Relaxed surfaces of Sr2Zn3P2Te2O14 (P21/c)

Miller indices refer to the conventional cell with roughly a = 5.2 Å, b = 7.9 Å, c = 15.3 Å, beta = 90.4°. A slab's termination, or an adsorbate's site, needn't be the most stable one. Unless it was free, the lattice is the bulk crystal's, which may come from another functional.

A (001) slab (56 O, 8 P, 8 Sr, 8 Te and 12 Zn atoms), relaxed in r2SCAN with the first 42 atoms held:
92
Lattice="7.8316 0 0 0 10.4642 0 0 0 30.7209" pbc="T T F"
Sr 7.449 2.886 11.916
Sr 7.449 8.118 11.916
O 1.898 1.519 12.064
O 1.898 6.751 12.064
O 5.357 1.341 12.249
O 5.357 6.573 12.249
O 1.441 4.455 13.068
O 1.441 9.687 13.068
O 5.814 4.277 13.253
O 5.814 9.509 13.253
Sr 3.533 2.91 13.4
Sr 3.533 8.142 13.4
P 5.785 0.544 13.528
P 5.785 5.776 13.528
O 7.17 1.136 13.883
O 7.17 6.368 13.883
O 4.774 0.91 14.626
O 4.774 6.142 14.626
Zn 0.88 0.255 14.691
Zn 0.88 5.487 14.691
O 2.068 1.621 15.36
O 2.068 6.854 15.36
O 3.109 4.021 15.672
O 3.109 9.254 15.672
O 0.38 4.034 15.87
O 0.38 9.266 15.87
Te 6.043 2.901 16.356
Te 6.043 8.133 16.356
Zn 3.916 0.338 16.489
Zn 3.916 5.57 16.489
Te 1.789 3.008 16.621
Te 1.789 8.24 16.621
O 7.451 1.875 17.107
O 7.451 7.107 17.107
O 4.723 1.887 17.305
O 4.723 7.119 17.305
O 5.764 4.287 17.617
O 5.764 9.519 17.617
Zn 6.952 0.422 18.286
Zn 6.952 5.654 18.286
O 3.057 4.999 18.351
O 3.057 10.231 18.351
O 1.736 7.307 7.474
O 3.81 9.301 7.946
O 1.06 10.039 7.883
O 0.667 4.404 7.965
Zn 0.417 6.252 8.336
Te 5.539 8.195 8.521
Te 2.157 8.702 8.643
O 3.456 4.54 8.681
Te 5.648 3.047 8.787
Te 1.946 3.585 9.028
Zn 7.632 0.218 9.115
O 7.031 7.201 9.429
O 4.297 1.956 9.479
O 7.103 2.012 9.467
O 4.323 7.284 9.596
O 5.972 9.663 9.699
O 5.958 4.214 10.208
Zn 4.788 5.689 10.511
Zn 4.68 0.418 10.552
O 1.165 4.77 10.596
O 0.671 10.178 10.832
O 3.177 9.917 11.339
O 3.42 4.73 11.634
P 1.819 0.032 11.794
P 2.013 5.253 11.858
O 0.667 4.864 19.133
O 0.71 10.046 19.153
P 2.094 0.19 19.469
Sr 4.41 3.063 19.453
P 2.076 5.408 19.469
Sr 4.32 8.22 19.562
O 2.112 1.705 19.675
O 2.076 6.919 19.736
O 6.144 1.241 19.897
O 5.935 6.34 19.959
O 2.525 4.598 20.703
O 2.594 9.996 20.821
O 6.042 9.367 20.855
O 6.119 4.04 21.001
Sr 0.366 8.27 21.075
P 6.247 0.393 21.221
Sr 0.561 3.004 21.233
P 6.088 5.556 21.32
O 7.628 0.593 21.833
Zn 3.262 1.055 21.979
O 7.354 6.059 21.99
O 5.129 0.883 22.153
O 4.799 5.767 22.184
Zn 3.686 4.254 22.337
O 2.714 2.715 22.576

A (013) slab (84 O, 12 P, 12 Sr, 12 Te and 18 Zn atoms), relaxed in r2SCAN with the first 74 atoms held:
138
Lattice="5.2321 0 0 0.2256 28.0487 0 0 0 30.4103" pbc="T T F"
O 0.459 3.919 12.018
Te 2.557 7.51 11.978
Zn 5.203 10.655 12.041
O 3.57 5.886 12.052
Te 2.562 21.389 12.2
O 1.536 22.979 12.341
P 0.093 2.473 12.386
Sr 2.547 13.582 12.409
O 4.117 15.738 12.441
O 3.826 2.298 12.601
Sr 2.435 0.199 12.827
O 1.423 9.592 12.756
O 1.17 6.588 12.882
O 0.572 19.382 12.956
O 4.66 26.538 13.176
O 3.836 11.284 13.251
Sr 2.572 17.672 13.305
O 3.583 8.279 13.376
O 1.18 15.573 13.532
O 0.89 2.133 13.691
Sr 2.459 4.29 13.723
P 4.914 15.398 13.746
O 3.696 22.941 13.792
Te 2.67 24.531 13.932
Zn 5.035 7.217 14.092
O 1.436 11.985 14.081
O 4.548 13.952 14.114
Te 2.449 10.362 14.155
P 0.206 19.628 14.428
O 3.939 19.503 14.675
O 4.322 16.365 14.8
O 0.798 20.983 14.888
O 1.549 27.362 14.962
O 4.004 5.86 15.145
Zn 5.148 22.715 15.053
O 1.283 24.076 15.141
Zn 5.119 12.216 15.205
Zn 5.232 26.24 15.205
O 3.723 0.356 15.27
O 1.002 18.571 15.266
Zn 5.09 1.716 15.357
O 3.683 25.118 15.448
O 4.209 3.449 15.523
O 0.685 8.066 15.61
O 1.068 4.929 15.736
P 4.801 4.803 15.982
O 0.459 10.479 16.296
O 3.57 12.446 16.33
Te 2.557 14.07 16.256
Zn 5.203 17.215 16.319
Te 2.562 27.949 16.478
O 1.311 1.49 16.618
P 0.093 9.033 16.664
Sr 2.547 20.142 16.687
O 4.117 22.298 16.719
O 3.826 8.858 16.879
O 1.423 16.152 17.034
Sr 2.435 6.759 17.105
O 1.17 13.148 17.16
O 0.572 25.942 17.234
O 4.435 5.05 17.454
O 3.836 17.844 17.529
Sr 2.572 24.232 17.583
O 3.583 14.839 17.654
O 1.18 22.133 17.81
O 0.89 8.693 17.969
Sr 2.459 10.85 18.001
P 4.914 21.958 18.024
O 3.47 1.452 18.07
Te 2.444 3.042 18.21
Zn 5.035 13.777 18.369
Te 2.449 16.922 18.432
O 1.436 18.545 18.358
O 4.548 20.512 18.392
Te 2.683 0.307 7.582
O 3.714 26.692 7.654
O 4.348 9.035 8.409
O 3.885 1.349 8.533
O 0.72 12.466 8.725
O 1.689 27.873 8.961
Sr 2.792 10.831 9.188
O 3.65 16.531 9.521
Te 2.683 18.074 9.606
Sr 2.754 25.741 9.624
P 5.09 8.66 9.666
O 1.297 9.133 9.747
Zn 5.149 0.686 9.766
O 5.056 7.112 9.944
P 0.329 12.925 10.098
O 4.055 12.915 10.407
O 0.916 14.368 10.451
O 1.153 17.624 10.644
Zn 5.033 15.831 10.666
O 1.361 20.865 10.804
O 4.322 27.287 10.837
O 4.287 9.385 10.852
O 3.745 22.026 10.904
O 3.571 18.857 11.091
Zn 0.174 19.4 11.063
O 1.068 12.023 11.154
O 4.6 24.895 11.205
Zn 0.053 5.8 11.268
O 0.662 1.455 11.366
Zn 5.11 23.05 11.565
O 1.382 26.38 11.575
P 5.103 26.284 11.726
P 5.361 26.196 18.684
Zn 5.129 1.381 18.846
O 3.851 26.101 18.835
O 4.344 22.976 19.044
Zn 4.953 18.632 19.143
O 0.632 27.585 19.206
Zn 4.833 5.031 19.348
O 1.436 5.574 19.32
O 3.938 12.408 19.257
O 1.261 2.406 19.506
O 3.646 3.566 19.607
O 0.719 15.046 19.558
O 0.91 25.194 19.573
Zn 5.205 8.6 19.745
O 3.854 6.807 19.766
O 4.091 10.063 19.959
O 0.952 11.517 20.003
P 4.677 11.507 20.312
O 5.182 17.319 20.466
Zn 5.089 23.745 20.644
O 3.709 15.298 20.664
P 5.149 15.771 20.745
Te 2.324 6.357 20.804
Sr 2.478 26.739 20.786
O 1.356 7.901 20.889
Sr 2.214 13.6 21.223
O 3.543 24.607 21.449
O 4.286 11.966 21.685
O 1.121 23.082 21.878
O 0.659 15.396 22.001
Te 2.323 24.124 22.828
O 1.518 25.788 22.756

A (001) slab (28 O, 4 P, 4 Sr, 4 Te and 6 Zn atoms), relaxed in r2SCAN with the first 23 atoms held:
46
Lattice="5.2321 0 0 0 7.8316 0 0 0 30.9865" pbc="T T F"
O 0.89 2.475 12.072
O 1.068 5.933 12.258
Sr 2.435 0.383 12.405
P 4.801 5.963 12.533
O 4.209 4.577 12.887
O 4.435 6.973 13.631
Zn 5.09 3.036 13.695
O 3.723 1.848 14.365
O 1.323 0.807 14.677
O 1.311 3.535 14.875
Te 2.444 5.705 15.36
Zn 5.007 0 15.493
Te 2.337 2.127 15.626
O 3.47 4.296 16.111
O 3.458 7.024 16.309
O 1.058 5.983 16.621
Zn 4.923 4.796 17.291
O 0.346 0.858 17.355
O 0.572 3.254 18.099
P 5.212 1.869 18.454
Sr 2.346 7.449 18.582
O 3.713 1.898 18.729
O 3.891 5.357 18.914
Te 2.41 6.043 7.617
Zn 5.215 4.248 8.294
O 3.316 4.565 8.344
O 3.451 7.385 8.352
O 1.012 5.926 8.917
Zn 4.848 7.157 9.651
O 0.504 3.198 9.777
O 0.676 0.742 10.347
P 0.096 2.099 10.789
O 3.827 2.059 11.016
Sr 2.482 4.262 11.042
O 3.995 6.366 11.228
O 0.772 1.424 19.73
O 0.993 5.803 19.805
Sr 2.303 3.599 20.244
P 4.749 5.692 20.191
O 4.157 7.051 20.618
O 4.479 4.569 21.171
Zn 5.001 0.782 21.365
O 3.366 1.716 21.723
O 1.451 3.406 22.638
O 0.953 0.601 22.839
Te 2.257 1.871 23.226

A (001) slab (28 O, 4 P, 4 Sr, 4 Te and 6 Zn atoms), relaxed in r2SCAN with the first 23 atoms held:
46
Lattice="5.2321 0 0 0 7.8316 0 0 0 30.9865" pbc="T T F"
O 0.89 2.475 12.072
O 1.068 5.933 12.258
Sr 2.435 0.383 12.405
P 4.801 5.963 12.533
O 4.209 4.577 12.887
O 4.435 6.973 13.631
Zn 5.09 3.036 13.695
O 3.723 1.848 14.365
O 1.323 0.807 14.677
O 1.311 3.535 14.875
Te 2.444 5.705 15.36
Zn 5.007 0 15.493
Te 2.337 2.127 15.626
O 3.47 4.296 16.111
O 3.458 7.024 16.309
O 1.058 5.983 16.621
Zn 4.923 4.796 17.291
O 0.346 0.858 17.355
O 0.572 3.254 18.099
P 5.212 1.869 18.454
Sr 2.346 7.449 18.582
O 3.713 1.898 18.729
O 3.891 5.357 18.914
Te 2.426 6.021 7.634
Zn 5.155 4.229 8.299
O 3.378 7.412 8.39
O 3.271 4.584 8.505
O 0.928 5.931 8.818
Zn 4.824 7.17 9.645
O 0.507 3.193 9.773
O 0.672 0.736 10.35
P 0.097 2.097 10.788
O 3.828 2.057 11.017
Sr 2.481 4.253 11.062
O 3.994 6.368 11.231
O 0.775 1.424 19.727
O 0.991 5.8 19.812
P 4.745 5.696 20.192
Sr 2.3 3.59 20.26
O 4.158 7.06 20.613
O 4.461 4.585 21.18
Zn 5.024 0.778 21.374
O 3.395 1.719 21.734
O 1.467 3.361 22.657
O 0.996 0.57 22.824
Te 2.295 1.837 23.25

A (113) slab (112 O, 16 P, 16 Sr, 16 Te and 24 Zn atoms), relaxed in r2SCAN with the first 92 atoms held:
184
Lattice="9.4185 0 0 -0.5737 20.2486 0 0 0 30.851" pbc="T T F"
O 7.033 9.657 12.426
O 8.724 6.284 12.536
P 5.112 13.343 12.5
O 8.934 11.332 12.588
O 4.475 14.74 12.563
O 7.174 18.48 12.809
O 6.593 13.43 12.942
O -0.349 16.132 12.856
Zn -0.497 19.298 12.887
O 5.98 5.199 13.012
O 3.92 7.779 12.999
Te 6.636 16.67 12.975
O 0.183 1.042 13.063
Te 6.982 6.806 13.081
O 5.169 1.933 13.285
P 8.077 10.32 13.338
O 4.304 12.31 13.276
Sr 1.648 12.507 13.273
O 7.98 2.826 13.498
Sr 2.572 2.104 13.595
Zn 1.253 8.535 13.626
O 4.976 17.317 13.678
Zn 3.731 6.026 13.78
Zn 3.444 16.15 13.78
Zn 6.209 3.518 13.933
O 1.912 14.984 13.881
Sr 4.89 9.948 13.964
O 8.9 9.227 14.061
P 8.803 1.732 14.221
O 2.293 10.12 14.275
Sr 5.24 19.794 14.286
O 2.584 19.991 14.284
Te 0.479 5.247 14.479
O 1.481 6.853 14.548
O 7.279 11.01 14.496
O 3.542 4.273 14.56
Te 0.252 15.63 14.584
O 0.295 18.87 14.617
Zn 7.385 13.003 14.673
O -0.286 13.821 14.75
O 7.237 16.169 14.703
O 7.946 0.72 14.972
O 8.157 5.768 15.023
O 2.413 17.56 14.996
O 0.428 2.395 15.133
P 1.776 18.958 15.059
O 4.127 6.812 15.718
O 5.817 3.439 15.828
P 2.206 10.499 15.792
O 6.028 8.488 15.879
O 1.569 11.896 15.855
O 6.163 13.287 16.148
O 4.268 15.635 16.101
O 3.687 10.586 16.234
Zn 6.015 16.454 16.178
O 3.074 2.354 16.303
O 1.014 4.934 16.291
Te 3.729 13.826 16.266
Te 4.076 3.961 16.372
O 6.121 18.446 16.355
P 5.171 7.476 16.63
O 1.398 9.465 16.567
Sr 8.16 9.662 16.565
O 1.689 19.337 16.576
O 4.5 20.23 16.79
Zn 7.765 5.69 16.918
Sr 8.51 19.508 16.887
O 2.069 14.472 16.97
Zn 0.824 3.182 17.071
Zn 0.537 13.306 17.071
Zn 3.302 0.673 17.225
O 8.424 12.139 17.173
Sr 1.984 7.104 17.256
O 5.994 6.382 17.353
P 5.323 19.136 17.513
O 8.805 7.275 17.566
Sr 2.334 16.95 17.578
O -0.323 17.147 17.575
Te 6.991 2.402 17.77
O 7.993 4.009 17.839
O 4.372 8.166 17.788
O 0.635 1.429 17.852
Te 6.764 12.786 17.876
O 6.807 16.026 17.909
Zn 4.479 10.158 17.964
O 6.226 10.977 18.042
O 4.331 13.325 17.995
O 5.25 2.924 18.315
O 8.925 14.716 18.288
O 4.466 18.124 18.263
P 8.288 16.113 18.351
O 6.366 19.799 18.425
Te 6.084 11.365 7.966
O 6.709 4.642 8.249
O 4.302 11.204 8.452
O 8.918 3.326 8.554
O 6.459 13.072 8.559
O 8.872 5.933 8.712
P 8.11 4.582 8.825
O 0.401 12.524 9.197
O 2.34 14.227 9.404
O 6.836 10.469 9.494
O 2.478 18.72 9.46
Te 0.257 19.344 9.647
O 1.277 0.897 9.724
O 3.061 4.017 9.76
Sr 4.395 15.138 9.932
Zn 2.591 2.179 10.001
P 1.431 13.194 10.049
O 7.898 19.869 10.237
Sr 5.508 4.835 10.314
Zn 3.937 11.414 10.305
O 7.891 4.523 10.456
O 4.949 17.76 10.486
Zn 9.11 6.101 10.627
Sr 7.842 12.509 10.623
Zn 6.35 9.057 10.67
Sr 8.644 2.268 10.778
O 1.615 5.899 10.798
Zn 6.345 19.051 10.809
O 6.005 2.437 10.916
O 2.289 12.181 10.882
P 2.376 4.603 11.045
O 5.167 12.951 10.995
Te 3.217 18.413 11.126
O 6.433 7.215 11.242
Te 3.297 8.08 11.236
O 4.386 9.686 11.182
O 0.608 13.936 11.221
O 3.735 1.343 11.35
O 2.752 16.572 11.403
O 0.659 18.731 11.407
O 1.515 3.434 11.592
O 1.68 8.789 11.735
Zn 1.124 15.701 11.662
O 5.841 0.084 11.815
P 5.212 1.502 11.781
O 3.525 4.972 11.996
O 1.031 4.235 18.855
O 8.132 9.124 19.036
O 2.875 0.418 19.116
P 8.762 7.706 19.07
Zn 2.858 13.755 19.188
O 3.04 5.774 19.259
O 3.322 10.725 19.444
O 1.229 12.885 19.448
O 0.82 7.864 19.501
Te 1.258 1.128 19.615
O 7.541 1.993 19.609
O 3.373 15.52 19.63
Te 0.764 11.043 19.725
O -0.404 19.771 19.669
P 2.179 4.604 19.806
O 7.969 6.771 19.935
O 8.233 16.505 19.856
Zn 7.055 10.405 20.042
O 1.693 17.276 19.969
O 2.94 3.308 20.053
Sr 5.33 6.94 20.073
Zn 7.624 0.151 20.181
Zn 4.864 3.107 20.224
Sr 5.558 16.948 20.228
O 6.083 4.685 20.395
O 8.45 11.697 20.365
Sr 8.465 4.372 20.537
Zn 0.044 18.042 20.546
O 5.501 9.587 20.614
Zn 1.964 7.028 20.85
P 2.55 16.263 20.802
Sr 9.005 14.318 20.919
O 1.494 5.19 21.091
O 3.279 8.31 21.127
Te 3.724 10.113 21.203
O 1.504 10.737 21.391
O 1.641 15.229 21.447
O 6.563 18.987 21.357
O 3.581 16.932 21.654
P 5.864 4.626 22.026
O 5.102 3.275 22.139
O 5.056 5.882 22.297
O 6.941 16.385 22.292
O -0.321 18.252 22.399
O 7.265 4.566 22.602
Te 7.316 18.092 22.885

A (103) slab (84 O, 12 P, 12 Sr, 12 Te and 18 Zn atoms), relaxed in r2SCAN with the first 59 atoms held:
138
Lattice="7.8316 0 0 0 22.0961 0 0 0 28.7853" pbc="T T F"
Zn 3.036 13.249 12.016
O 0.38 3.857 12.059
O 3.254 19.558 12.056
O 7.17 0.391 12.636
O 4.296 16.091 12.633
Zn 6.952 6.7 12.677
O 7.024 16.238 12.767
P 5.785 21.814 12.791
O 2.017 8.568 12.874
Sr 0.383 10.498 12.872
O 5.764 5.25 13.142
O 6.391 8.568 13.131
Te 6.043 3.377 13.195
O 3.057 6.272 13.178
O 4.774 0.744 13.329
Te 1.789 3.639 13.311
Zn 0 14.556 13.253
O 2.068 1.765 13.365
O 1.441 20.543 13.375
Sr 7.449 18.614 13.634
O 5.814 20.543 13.632
P 2.047 7.298 13.715
O 0.807 12.874 13.739
Zn 0.88 0.316 13.83
O 0.661 6.625 13.87
O 3.535 13.02 13.873
O 7.451 3.158 14.447
O 4.577 9.554 14.45
Zn 4.796 15.863 14.49
O 4.723 3.305 14.581
P 5.963 8.881 14.605
O 1.898 17.731 14.688
Sr 3.533 19.661 14.686
O 5.357 17.731 14.945
Te 5.705 12.54 15.009
O 5.983 14.413 14.956
O 0.858 15.435 14.991
Zn 3.916 1.623 15.067
O 6.973 9.907 15.143
Te 2.127 12.802 15.125
O 2.475 7.61 15.189
O 1.848 10.928 15.178
Sr 4.299 5.681 15.448
O 5.933 7.61 15.446
P 1.869 16.46 15.529
Zn 3.036 9.479 15.644
O 3.109 22.037 15.553
O 0.38 0.087 15.687
O 3.254 15.788 15.684
Zn 6.952 2.93 16.304
O 4.296 12.321 16.261
O 7.17 18.717 16.264
O 7.024 12.468 16.395
P 5.785 18.044 16.419
O 2.017 4.798 16.502
Sr 0.383 6.728 16.5
O 5.764 1.48 16.77
O 3.057 2.502 16.805
O 6.391 4.798 16.759
Te 5.706 20.383 7.77
O 6.083 0.026 8.249
O 7.165 19.689 8.779
O 4.321 19.947 8.922
O 1.852 12.233 9.191
O 6.418 12.49 9.424
Te 6.042 7.139 9.542
Sr 0.591 14.128 9.459
O 3.165 10.063 9.634
O 5.838 8.975 9.74
Zn 6.805 10.579 9.687
O 0.919 16.713 9.92
Zn 7.692 18.278 9.97
P 2.077 11.003 10.062
O 3.74 16.869 10.23
Sr 7.556 21.787 10.175
O 0.721 10.238 10.269
O 4.521 6.799 10.592
Zn 4.676 19.491 10.744
O 7.328 6.706 10.776
P 5.97 12.766 10.907
O 4.662 13.533 10.967
O 2.037 21.62 11.132
O 6.048 18.176 11.205
O 0.786 19.499 11.259
O 5.36 21.491 11.308
Sr 3.536 1.369 11.369
O 1.958 14.763 11.417
Te 5.674 16.242 11.361
Te 2.267 16.621 11.358
O 7.089 13.671 11.482
O 5.95 11.382 11.593
O 2.415 11.455 11.552
Zn 4.062 5.433 11.791
Sr 4.18 9.439 11.805
O 3.202 3.711 11.897
P 1.916 20.308 11.925
Zn 0.144 10.843 16.841
O 4.75 19.1 16.866
O 1.449 16.822 16.991
Te 6.11 21.7 17.002
Te 1.729 22.006 16.997
O 2.054 20.112 17.083
O 5.77 16.792 17.243
P 2.009 3.506 17.342
Sr 7.505 14.814 17.272
O 0.682 2.771 17.392
O 0.784 9.139 17.372
O 3.537 9.278 17.481
Zn 0.776 18.608 17.598
O 4.65 5.957 17.98
O 2.097 13.901 18.128
O 7.587 21.685 18.133
P 6.017 5.224 18.242
Zn 4.578 12.604 18.172
Zn 3.773 19.902 18.362
O 4.73 21.61 18.372
O 0.749 11.793 18.509
Sr 3.535 15.963 18.48
O 7.09 6.156 18.696
O 1.949 7.202 18.677
Te 2.144 9.079 18.684
Sr 4.448 2.109 18.839
O 2.509 3.831 18.791
Zn 2.979 5.702 18.773
O 5.549 14.076 18.777
O 5.754 3.974 19.077
O 3.171 11.781 19.06
P 1.888 12.665 19.061
O 3.218 18.465 19.44
O 7.252 15.688 19.476
O 0.458 18.689 19.462
P 6.025 14.926 20.083
O 4.868 15.809 20.439
O 1.631 13.148 20.485
O 1.89 16.331 20.528
Te 1.782 18.176 20.649
Zn 0.681 14.752 20.737
O 6.641 14.088 21.195

A (010) slab (56 O, 8 P, 8 Sr, 8 Te and 12 Zn atoms), relaxed in r2SCAN with the first 62 atoms held:
92
Lattice="5.2321 0 0 0.2256 15.3209 0 0 0 34.2128" pbc="T T F"
O 3.796 6.844 12.04
O 4.773 9.523 12.091
Zn 5.374 13.523 12.113
O 4.343 11.9 12.674
Te 2.67 0.133 13.022
O 1.396 6.532 13.081
P 5.139 10.621 13.102
O 1.406 10.896 13.131
P 5.027 2.96 13.28
O 1.293 3.236 13.25
O 1.509 14.193 13.3
Te 2.783 7.793 13.36
O 4.23 4.239 13.708
O 4.66 1.862 14.29
Zn 5.261 5.863 14.269
O 3.909 14.505 14.341
O 4.547 10.266 14.487
O 3.809 7.042 14.768
Sr 2.798 12.233 14.765
Zn 0 0 15.149
Sr 2.66 3.088 15.532
O 1.649 8.279 15.529
O 0.91 5.055 15.81
O 1.549 0.816 15.956
Zn 0.197 9.458 16.029
O 0.797 13.459 16.007
O 1.228 11.081 16.59
Te 2.675 7.528 16.938
O 3.949 1.128 16.997
O 4.164 12.085 17.047
P 0.431 12.36 17.018
O 4.052 4.425 17.166
P 0.318 4.7 17.195
O 4.062 8.789 17.216
Te 2.788 15.188 17.275
O 1.115 3.421 17.623
Zn 0.084 1.798 18.184
O 0.685 5.798 18.206
O 1.662 8.477 18.257
O 1.023 12.715 18.403
O 1.536 0.618 18.684
Sr 2.773 10.749 18.681
Zn 0.113 7.66 19.064
Sr 2.685 4.572 19.447
O 3.922 14.703 19.445
O 4.434 2.606 19.726
O 3.796 6.844 19.872
O 4.773 9.523 19.923
Zn 5.374 13.523 19.944
O 4.343 11.9 20.505
Te 2.67 0.133 20.853
O 1.396 6.532 20.912
P 5.139 10.621 20.933
O 1.406 10.896 20.963
P 5.027 2.96 21.111
O 1.293 3.236 21.082
O 1.509 14.193 21.132
Te 2.783 7.793 21.191
O 4.23 4.239 21.539
O 4.66 1.862 22.122
Zn 5.261 5.863 22.1
O 3.909 14.505 22.173
O 0.592 5.334 7.848
O 1.507 1.645 7.913
Sr 2.596 3.917 7.913
Te 2.565 0.654 9.056
O 3.792 2.077 9.181
P 0.227 5.339 9.326
O 3.964 5.103 9.55
O 1.019 4.091 9.937
O 0.762 6.583 10.078
Zn 0.16 2.287 10.225
O 1.498 0.924 10.59
Zn 5.339 7.765 11.426
O 3.919 14.712 11.612
Sr 2.705 4.66 11.672
O 4.436 2.621 11.899
O 4.549 10.282 22.314
Sr 2.818 12.32 22.541
O 3.806 7.052 22.601
Zn 5.226 0.104 22.786
O 1.611 8.585 23.623
Zn 0.273 9.948 23.988
O 0.875 14.244 24.135
O 1.132 11.752 24.276
O 4.076 12.764 24.662
P 0.339 12.999 24.886
O 3.905 9.737 25.032
Te 2.677 8.314 25.157
O 1.619 9.306 26.3
Sr 2.708 11.577 26.3
O 0.705 12.994 26.365

A (102) slab (84 O, 12 P, 12 Sr, 12 Te and 18 Zn atoms), relaxed in r2SCAN with the first 48 atoms held:
138
Lattice="7.8316 0 0 0 18.6816 0 0 0 28.2726" pbc="T T F"
Zn 3.916 3.353 11.991
Zn 0 12.694 11.991
Sr 0.383 8.639 12.405
Sr 3.533 17.98 12.405
O 3.109 1.798 12.794
O 2.017 6.747 12.782
O 0.807 11.138 12.794
O 1.898 16.088 12.782
O 0.38 1.967 12.897
O 3.535 11.308 12.897
Zn 6.952 4.876 12.951
O 6.391 6.797 13.034
Zn 4.796 14.216 12.951
O 5.357 16.138 13.034
O 3.057 4.553 13.525
O 0.858 13.894 13.525
O 5.764 3.544 13.689
O 5.983 12.885 13.689
P 2.047 5.663 13.853
P 1.869 15.004 13.853
Te 6.043 1.716 14.104
O 0.661 5.034 14.136
O 4.577 8.019 14.136
Te 5.705 11.057 14.104
O 3.254 14.375 14.136
O 7.17 17.36 14.136
Te 1.789 1.996 14.168
Te 2.127 11.337 14.168
P 5.963 7.39 14.419
P 5.785 16.731 14.419
O 2.068 0.168 14.584
O 1.848 9.509 14.584
O 6.973 8.5 14.747
O 4.774 17.841 14.747
O 2.475 6.256 15.239
O 1.441 15.597 15.239
Zn 3.036 8.178 15.322
Zn 0.88 17.518 15.322
O 7.451 1.745 15.376
O 4.296 11.086 15.376
O 4.723 1.915 15.478
O 5.933 6.306 15.491
O 7.024 11.256 15.478
O 5.814 15.647 15.491
Sr 4.299 4.414 15.867
Sr 7.449 13.755 15.867
Zn 3.916 0.359 16.282
Zn 0 9.7 16.282
O 1.003 13.797 8.03
O 2.913 4.664 8.248
O 1.939 9.609 8.287
Sr 3.336 2.157 8.395
Zn 4.033 6.138 8.381
O 1.948 0.342 8.538
Sr 0.531 11.483 8.452
O 0.195 4.479 8.599
O 6.435 9.684 8.582
O 3.747 14.08 8.647
O 5.328 0.518 8.704
O 5.883 6.214 8.876
Zn 6.951 7.826 8.99
O 0.969 7.415 9.053
O 3.463 7.738 9.106
Zn 4.884 17.364 9.163
P 2.103 8.494 9.276
O 0.713 16.902 9.289
Te 2.04 14.317 9.452
P 1.77 17.933 9.579
Te 6.17 4.443 9.7
Te 1.619 4.891 9.731
Te 5.639 13.979 9.702
O 5.755 15.842 9.706
O 3.143 17.238 9.883
P 5.984 10.089 10.03
P 5.745 1.05 10.125
O 7.038 1.858 10.059
O 4.531 10.498 10.113
O 2.055 3.141 10.334
O 1.833 12.559 10.303
O 4.61 2.024 10.512
O 6.937 11.184 10.515
O 2.099 8.909 10.749
O 6.222 8.751 10.831
Zn 0.883 1.747 11.037
O 4.74 4.897 10.994
Zn 3.425 11.79 11.022
O 7.09 14.128 11.025
O 1.43 18.578 10.987
O 7.441 4.813 11.058
O 5.785 18.52 11.063
O 4.447 13.578 11.151
Sr 7.479 16.594 11.542
Sr 4.183 7.452 11.621
Sr 0.268 5.601 16.652
Sr 3.563 15.141 16.73
O 0.531 18.157 17.122
O 3.526 8.24 17.215
Zn 4.798 11.306 17.235
O 1.87 13.215 17.21
O 3.174 17.606 17.248
Zn 7.34 1.263 17.251
O 0.824 8.157 17.279
O 5.346 13.156 17.285
O 2.306 4.302 17.442
O 6.015 4.144 17.524
O 3.021 1.869 17.758
O 0.694 11.029 17.761
O 5.971 9.912 17.938
O 5.749 0.494 17.97
P 1.829 12.003 18.147
O 0.615 2.556 18.159
P 2.068 2.964 18.243
O 3.122 11.196 18.213
O 7.058 14.497 18.389
Te 5.535 8.163 18.542
Te 2.254 8.61 18.573
O 1.839 15.893 18.567
Te 1.723 17.756 18.571
P 5.686 13.802 18.693
Te 5.956 17.417 18.821
P 6.019 4.559 18.997
O 4.629 14.833 18.984
Zn 0.968 14.371 19.109
O 7.379 5.315 19.167
O 4.885 5.638 19.219
Zn 3.035 5.227 19.283
O 1.967 6.839 19.396
O 1.412 12.535 19.569
O 7.663 17.654 19.625
O 2.519 3.369 19.69
O 4.111 8.574 19.674
O 5.864 12.712 19.734
Sr 4.447 1.57 19.821
Zn 0.118 6.915 19.891
Sr 7.252 10.897 19.878
O 5.855 3.444 19.986
O 6.829 8.39 20.025
O 4.919 17.937 20.243
